Relaxed structures: Im-3m Li(100) on Fm-3m TiN(100)

4 cells of Li(100) on 5 of TiN(100), with [010] along [01-3]; the film is strained by −3.7% and −3.7% in the plane and +7.7% along its normal. The learned potential PET-MAD placed the film on the substrate, for up to three pairs of terminations. DFT then relaxed up to 6 Å on each side of the interface, with the rest of the substrate held and the rest of the film rigid, and the same atoms of each slab alone.

The interface (Li28N30Ti30), relaxed in r2SCAN+rVV10:
88
Lattice="2.9929 5.9858 0 -5.9858 2.9929 0 0 0 38.4" pbc="T T F"
N -5.984 2.993 7.582
N -2.991 2.993 7.582
N 0.001 2.993 7.582
N -2.991 5.985 7.582
N 0.001 5.985 7.582
Ti -1.496 1.494 7.765
Ti -4.489 4.487 7.765
Ti -1.496 4.487 7.765
Ti 1.497 4.487 7.765
Ti -1.496 7.48 7.765
N -1.497 1.495 9.746
N -4.49 4.488 9.746
N -1.497 4.488 9.746
N 1.496 4.488 9.746
N -1.497 7.481 9.746
Ti -2.995 2.991 9.766
Ti -0.002 2.991 9.766
Ti -2.995 5.984 9.766
Ti -0.002 5.984 9.766
Ti 2.991 5.984 9.766
Ti -1.499 1.496 11.846
Ti -4.492 4.489 11.846
Ti -1.499 4.489 11.846
Ti 1.494 4.489 11.846
Ti -1.499 7.482 11.846
N -2.993 2.992 11.876
N 0 2.992 11.876
N -2.993 5.984 11.876
N 0 5.985 11.876
N 2.992 5.984 11.876
Ti 0.002 0.007 13.99
N -1.494 1.501 13.952
Ti -2.989 2.996 13.991
Ti 0.001 2.999 13.99
N -4.488 4.494 13.95
N -1.494 4.494 13.952
N 1.498 4.495 13.95
Ti -2.991 5.989 13.992
Ti 0.001 5.99 13.99
N -1.495 7.487 13.95
N 0.005 0.01 16.088
Ti -1.491 1.503 16.073
N -2.987 3.004 16.088
N 0.005 3.004 16.094
Ti -4.488 4.502 16.071
Ti -1.487 4.499 16.074
Ti 1.502 4.501 16.073
N -2.987 5.995 16.089
N 0.005 5.997 16.095
Ti -1.492 7.492 16.072
Ti 0.005 0.02 18.085
Ti -2.977 3.006 18.079
Ti 0.008 3.013 18.1
Ti -2.983 5.995 18.079
Ti 0.004 6.001 18.103
N -1.488 1.515 18.23
N -4.476 4.502 18.224
N 1.508 4.504 18.213
N -1.491 7.498 18.22
N -1.494 4.504 18.252
Li -1.448 1.564 20.219
Li -4.446 4.457 20.185
Li 1.525 4.536 20.157
Li -1.513 7.532 20.17
Li -1.504 4.515 20.29
Li 0.449 3.035 22.14
Li -0.039 6.349 22.138
Li -3.055 8.754 22.286
Li -3.227 3.349 22.859
Li -2.626 6.179 23.489
Li -1.033 1.761 24.045
Li 0.506 4.781 24.212
Li 1.256 2.525 25.656
Li -1.737 4.022 25.656
Li 2.752 5.518 25.656
Li -0.241 7.015 25.656
Li -0.991 1.779 27.477
Li -3.984 3.275 27.477
Li 0.505 4.772 27.477
Li -2.488 6.268 27.477
Li 1.254 2.53 29.317
Li -1.739 4.027 29.317
Li 2.75 5.523 29.317
Li -0.243 7.02 29.317
Li -0.993 1.783 31.278
Li -3.986 3.279 31.278
Li 0.504 4.776 31.278
Li -2.489 6.272 31.278

The strained slab of Im-3m Li(100) alone (Li28), relaxed in r2SCAN+rVV10:
28
Lattice="2.9929 5.9858 0 -5.9858 2.9929 0 0 0 25.6" pbc="T T F"
Li -0.786 2.095 7.18
Li -3.778 3.592 7.18
Li 0.711 5.088 7.18
Li -2.282 6.585 7.18
Li -1.532 4.339 9.14
Li -4.525 5.836 9.14
Li -0.035 7.332 9.14
Li -3.028 8.829 9.14
Li -0.783 2.092 10.982
Li -3.776 3.588 10.982
Li 0.713 5.085 10.982
Li -2.28 6.581 10.982
Li -1.53 4.334 12.799
Li -4.523 5.831 12.799
Li -0.033 7.327 12.799
Li -3.026 8.824 12.799
Li -0.784 2.092 14.619
Li -3.777 3.588 14.619
Li 0.713 5.085 14.619
Li -2.28 6.581 14.619
Li -1.532 4.339 16.46
Li -4.525 5.836 16.46
Li -0.035 7.332 16.46
Li -3.028 8.829 16.46
Li -0.785 2.096 18.42
Li -3.778 3.592 18.42
Li 0.711 5.089 18.42
Li -2.282 6.585 18.42
